Relaxed point defects in PdAsS (P213)

Each is one defect in a periodic cell, named by the atoms that it adds and removes. Nearby atoms may have rearranged, and its site needn't be the most stable one. Unless it was free, the lattice is the bulk crystal's, which may come from another functional.

One Pd vacancy (As16Pd15S16), relaxed in r2SCAN:
47
Lattice="5.9916 -5.9916 -5.9916 5.9916 5.9916 -5.9916 5.9916 5.9916 5.9916" pbc="T T T"
S 9.872 0.89 -9.854
S 12.82 2.158 -8.127
Pd 7.511 -1.476 -7.481
Pd 10.494 1.519 -7.467
Pd 13.487 4.488 -7.488
As 8.168 0.846 -6.816
S 8.15 -2.135 -5.155
As 5.178 2.161 -5.162
As 5.228 -3.817 -5.135
As 11.159 2.176 -5.146
S 8.121 3.881 -5.102
S 14.134 3.857 -5.119
Pd 10.48 -1.497 -4.488
Pd 7.493 1.482 -4.491
Pd 4.538 4.482 -4.468
Pd 10.507 4.503 -4.473
As 6.853 -0.871 -3.852
S 9.849 0.873 -3.841
As 6.849 5.228 -3.817
As 12.829 5.167 -3.816
S 9.848 6.828 -3.833
As 3.826 -2.151 -2.164
As 3.841 3.828 -2.166
As 9.819 3.826 -2.151
S 6.846 2.121 -2.139
S 12.873 2.13 -2.111
S 12.856 8.142 -2.135
Pd 1.524 -1.454 -1.51
Pd 4.479 1.486 -1.507
Pd 10.473 1.524 -1.454
Pd 7.477 4.485 -1.513
Pd 10.487 7.495 -1.504
S 5.13 -0.834 -0.857
S 5.158 5.134 -0.862
As 8.131 6.853 -0.871
As 8.153 0.829 -0.814
As 2.174 0.857 -0.763
S 11.126 5.13 -0.834
As 5.121 2.139 0.862
S 8.113 3.853 0.854
Pd 7.474 1.5 1.501
Pd 10.476 4.479 1.486
Pd 7.492 7.493 1.482
S 9.844 6.846 2.121
As 6.821 5.178 2.161
As 3.824 3.824 3.824
S 5.142 5.142 5.142

One As vacancy (As15Pd16S16), relaxed in r2SCAN:
47
Lattice="5.9916 -5.9916 -5.9916 5.9916 5.9916 -5.9916 5.9916 5.9916 5.9916" pbc="T T T"
S 12.888 2.194 -8.129
Pd 7.522 -1.531 -7.512
Pd 10.463 1.53 -7.523
Pd 13.409 4.492 -7.47
S 11.159 -0.804 -6.97
As 8.139 0.822 -6.848
S 11.005 5.168 -6.796
As 11.126 2.148 -5.169
S 14.108 3.837 -5.199
S 8.186 -2.138 -5.087
S 8.108 3.834 -5.148
Pd 10.483 -1.478 -4.566
Pd 4.501 -1.534 -4.469
Pd 7.464 1.479 -4.514
Pd 10.452 4.471 -4.462
S 9.829 0.793 -3.867
S 3.857 0.854 -3.856
As 6.805 5.163 -3.861
S 15.817 6.835 -3.875
As 6.836 -0.852 -3.791
As 12.805 5.135 -3.844
S 9.846 6.897 -3.797
S 12.827 2.117 -2.158
As 3.851 3.848 -2.23
S 12.776 8.116 -2.154
As 3.762 -2.141 -2.143
S 6.846 2.136 -2.135
As 9.84 3.762 -2.141
Pd 10.474 1.423 -1.488
Pd 4.458 1.522 -1.49
Pd 7.514 4.501 -1.534
Pd 10.505 7.417 -1.5
As 8.192 6.836 -0.852
As 2.13 0.813 -0.829
As 8.13 0.771 -0.844
S 11.179 5.013 -0.824
As 11.154 2.13 0.813
As 5.139 2.2 0.845
As 11.139 8.13 0.771
S 8.128 3.857 0.854
Pd 10.495 10.474 1.423
Pd 1.505 1.505 1.505
Pd 7.471 1.477 1.473
Pd 7.469 7.464 1.479
As 6.763 5.147 2.139
Pd 7.415 4.504 4.482
S 5.055 5.055 5.055
